Relaxed structures from a DFT study of BN adsorbed on Si-terminated PtSi(011) (axes b < a < c)

They can include metastable forms and reference structures, such as a clean host or a free molecule. Learned potentials proposed many of the starting structures, and made any amorphous part.

A slab (BNPt48Si48), relaxed in rev-vdW-DF2 with the first 48 atoms held:
98
Lattice="13.2958 0 0 -5.9615 11.8844 0 0 0 22.5" pbc="T T F"
Si 6.135 1.099 6
Si 12.101 1.52 6
Si 1.321 4.07 6
Si 7.286 4.491 6
Si -3.494 7.041 6
Si 2.472 7.462 6
Si 4.988 10.012 6
Si -2.342 10.433 6
Pt 3.877 0.831 6.859
Pt 8.06 2.352 6.859
Pt -0.938 3.802 6.859
Pt 3.245 5.323 6.859
Pt 7.544 6.773 6.859
Pt -1.569 8.294 6.859
Pt 2.729 9.744 6.859
Pt 6.912 11.265 6.859
Pt 10.164 0.376 7.21
Pt 1.167 1.826 7.21
Pt 5.35 3.347 7.21
Pt 9.648 4.797 7.21
Pt 0.535 6.318 7.21
Pt 4.834 7.768 7.21
Pt -4.279 9.289 7.21
Pt 0.019 10.739 7.21
Si 7.906 0.108 8.069
Si 10.422 2.658 8.069
Si 3.091 3.079 8.069
Si 5.607 5.629 8.069
Si -1.723 6.051 8.069
Si 0.793 8.601 8.069
Si 6.758 9.022 8.069
Si -4.021 11.572 8.069
Si 4.608 0.151 9.099
Si 7.124 2.701 9.099
Si -0.206 3.122 9.099
Si 2.31 5.672 9.099
Si 8.275 6.093 9.099
Si -2.505 8.643 9.099
Si 3.461 9.065 9.099
Si 5.977 11.615 9.099
Pt 0.567 0.984 9.958
Pt 4.866 2.433 9.958
Pt 9.049 3.955 9.958
Pt 0.051 5.405 9.958
Pt 4.234 6.926 9.958
Pt 8.533 8.376 9.958
Pt -0.58 9.897 9.958
Pt 3.719 11.347 9.958
Pt 11.159 1.942 10.236
Pt -2.68 6.437 10.244
Pt 6.952 0.471 10.263
Pt 2.142 3.442 10.256
Pt 6.355 4.937 10.259
Pt 1.545 7.901 10.285
Pt 5.805 9.388 10.267
Pt -3.27 10.882 10.267
Si -1.954 4.262 11.037
Si 2.852 1.3 11.11
Si 8.923 1.641 11.147
Si 4.126 4.611 11.13
Si 6.506 7.242 11.117
Si -0.685 7.593 11.125
Si 1.698 10.212 11.129
Si 7.797 10.548 11.123
Si -0.438 1.194 12.267
Si 5.547 1.661 12.301
Si 8.021 4.192 12.293
Si 0.739 4.623 12.285
Si 3.206 7.171 12.304
Si 9.204 7.599 12.275
Si -1.558 10.155 12.284
Si 4.369 10.551 12.296
Pt 10.03 5.385 12.917
Pt 10.523 0.973 13.049
Pt 1.541 2.42 13.019
Pt 5.208 8.37 13.037
Pt -3.89 9.893 13.049
Pt -1.215 3.386 13.094
Pt 5.717 3.961 13.065
Pt 0.411 11.379 13.056
Pt 3.581 0.431 13.191
Pt 3.022 4.877 13.216
Pt 7.251 6.378 13.195
Pt 0.876 6.886 13.155
Pt -1.776 7.872 13.217
Pt 2.407 9.327 13.217
Pt 6.687 10.807 13.203
Pt 7.853 1.935 13.301
Si 1.298 0.165 14.148
Si 9.818 3.155 14.125
Si 3.794 2.715 14.172
Si -1.081 5.711 14.156
Si 4.964 6.133 14.164
Si 7.492 8.663 14.162
Si 0.136 9.123 14.184
Si 2.673 11.624 14.177
B 10.962 4.149 15.422
N -1.382 5.024 15.716

A slab (BNPt48Si48), relaxed in rev-vdW-DF2 with the first 48 atoms held:
98
Lattice="13.2958 0 0 -5.9615 11.8844 0 0 0 22.5" pbc="T T F"
Si 6.135 1.099 6
Si 12.101 1.52 6
Si 1.321 4.07 6
Si 7.286 4.491 6
Si -3.494 7.041 6
Si 2.472 7.462 6
Si 4.988 10.012 6
Si -2.342 10.433 6
Pt 3.877 0.831 6.859
Pt 8.06 2.352 6.859
Pt -0.938 3.802 6.859
Pt 3.245 5.323 6.859
Pt 7.544 6.773 6.859
Pt -1.569 8.294 6.859
Pt 2.729 9.744 6.859
Pt 6.912 11.265 6.859
Pt 10.164 0.376 7.21
Pt 1.167 1.826 7.21
Pt 5.35 3.347 7.21
Pt 9.648 4.797 7.21
Pt 0.535 6.318 7.21
Pt 4.834 7.768 7.21
Pt -4.279 9.289 7.21
Pt 0.019 10.739 7.21
Si 7.906 0.108 8.069
Si 10.422 2.658 8.069
Si 3.091 3.079 8.069
Si 5.607 5.629 8.069
Si -1.723 6.051 8.069
Si 0.793 8.601 8.069
Si 6.758 9.022 8.069
Si -4.021 11.572 8.069
Si 4.608 0.151 9.099
Si 7.124 2.701 9.099
Si -0.206 3.122 9.099
Si 2.31 5.672 9.099
Si 8.275 6.093 9.099
Si -2.505 8.643 9.099
Si 3.461 9.065 9.099
Si 5.977 11.615 9.099
Pt 0.567 0.984 9.958
Pt 4.866 2.433 9.958
Pt 9.049 3.955 9.958
Pt 0.051 5.405 9.958
Pt 4.234 6.926 9.958
Pt 8.533 8.376 9.958
Pt -0.58 9.897 9.958
Pt 3.719 11.347 9.958
Pt -3.27 10.891 10.22
Pt 6.958 0.467 10.277
Pt 11.176 1.963 10.254
Pt 2.142 3.45 10.266
Pt 6.36 4.933 10.255
Pt -2.655 6.418 10.291
Pt 1.536 7.913 10.263
Pt 5.805 9.395 10.302
Si 2.857 1.299 11.112
Si 8.959 1.621 11.133
Si -1.941 4.257 11.124
Si 4.135 4.61 11.124
Si 6.487 7.24 11.099
Si 1.72 10.205 11.122
Si 7.786 10.583 11.12
Si -0.695 7.593 11.232
Si 9.236 7.528 12.193
Si -0.407 1.204 12.309
Si 5.572 1.618 12.292
Si 8.058 4.161 12.281
Si 0.734 4.613 12.285
Si 3.267 7.163 12.305
Si -1.519 10.101 12.282
Si 4.45 10.524 12.306
Pt -3.847 9.891 12.876
Pt 10.581 0.952 13.044
Pt 1.576 2.419 13.041
Pt 5.737 3.929 13.027
Pt 10.046 5.36 12.998
Pt 0.894 6.934 13.044
Pt 7.244 6.348 13.135
Pt 0.438 11.308 13.067
Pt 3.619 0.415 13.18
Pt 7.867 1.871 13.218
Pt -1.202 3.388 13.213
Pt 3.03 4.866 13.204
Pt 5.251 8.332 13.181
Pt 2.493 9.334 13.205
Pt 6.759 10.786 13.274
Pt -1.84 7.838 13.586
Si 1.355 0.158 14.128
Si 9.807 3.131 14.149
Si 7.592 8.627 14.136
Si 3.841 2.708 14.17
Si 4.978 6.071 14.163
Si 0.214 9.093 14.176
Si 2.732 11.621 14.205
Si -0.929 5.641 14.255
B -3.406 8.193 14.872
N 8.683 8.268 15.417

A slab (BNPt48Si48), relaxed in rev-vdW-DF2 with the first 48 atoms held:
98
Lattice="13.2958 0 0 -5.9615 11.8844 0 0 0 22.5" pbc="T T F"
Si 6.135 1.099 6
Si 12.101 1.52 6
Si 1.321 4.07 6
Si 7.286 4.491 6
Si -3.494 7.041 6
Si 2.472 7.462 6
Si 4.988 10.012 6
Si -2.342 10.433 6
Pt 3.877 0.831 6.859
Pt 8.06 2.352 6.859
Pt -0.938 3.802 6.859
Pt 3.245 5.323 6.859
Pt 7.544 6.773 6.859
Pt -1.569 8.294 6.859
Pt 2.729 9.744 6.859
Pt 6.912 11.265 6.859
Pt 10.164 0.376 7.21
Pt 1.167 1.826 7.21
Pt 5.35 3.347 7.21
Pt 9.648 4.797 7.21
Pt 0.535 6.318 7.21
Pt 4.834 7.768 7.21
Pt -4.279 9.289 7.21
Pt 0.019 10.739 7.21
Si 7.906 0.108 8.069
Si 10.422 2.658 8.069
Si 3.091 3.079 8.069
Si 5.607 5.629 8.069
Si -1.723 6.051 8.069
Si 0.793 8.601 8.069
Si 6.758 9.022 8.069
Si -4.021 11.572 8.069
Si 4.608 0.151 9.099
Si 7.124 2.701 9.099
Si -0.206 3.122 9.099
Si 2.31 5.672 9.099
Si 8.275 6.093 9.099
Si -2.505 8.643 9.099
Si 3.461 9.065 9.099
Si 5.977 11.615 9.099
Pt 0.567 0.984 9.958
Pt 4.866 2.433 9.958
Pt 9.049 3.955 9.958
Pt 0.051 5.405 9.958
Pt 4.234 6.926 9.958
Pt 8.533 8.376 9.958
Pt -0.58 9.897 9.958
Pt 3.719 11.347 9.958
Pt 2.12 3.418 10.237
Pt 6.382 4.947 10.243
Pt 6.951 0.466 10.259
Pt 11.177 1.971 10.266
Pt -2.677 6.413 10.267
Pt 1.543 7.915 10.256
Pt 5.796 9.38 10.285
Pt -3.27 10.882 10.263
Si 4.113 4.622 11.036
Si 2.854 1.284 11.147
Si 8.944 1.635 11.116
Si -1.976 4.271 11.123
Si 6.521 7.249 11.125
Si -0.691 7.589 11.11
Si 1.698 10.212 11.13
Si 7.793 10.553 11.129
Si -0.436 1.209 12.297
Si 5.538 1.621 12.293
Si 8.053 4.207 12.274
Si 0.69 4.601 12.267
Si 3.228 7.19 12.286
Si 9.201 7.617 12.285
Si -1.576 10.16 12.301
Si 4.399 10.537 12.305
Pt 5.705 3.951 12.915
Pt 10.534 0.98 13.038
Pt 1.539 2.414 13.05
Pt 10.014 5.416 13.049
Pt 0.899 6.919 13.019
Pt 2.997 4.888 13.093
Pt -3.883 9.926 13.056
Pt 0.404 11.343 13.065
Pt 7.837 1.913 13.194
Pt -1.247 3.395 13.204
Pt 7.259 6.398 13.217
Pt -1.794 7.851 13.191
Pt 5.189 8.327 13.156
Pt 2.431 9.344 13.216
Pt 6.684 10.791 13.217
Pt 3.597 0.46 13.301
Si 3.805 2.763 14.126
Si -1.008 5.691 14.149
Si 1.285 0.173 14.178
Si 9.771 3.153 14.162
Si 5.014 6.05 14.155
Si 7.521 8.668 14.184
Si 0.152 9.065 14.171
Si 2.682 11.644 14.164
B 4.181 4.231 15.425
N 4.536 5.475 15.715
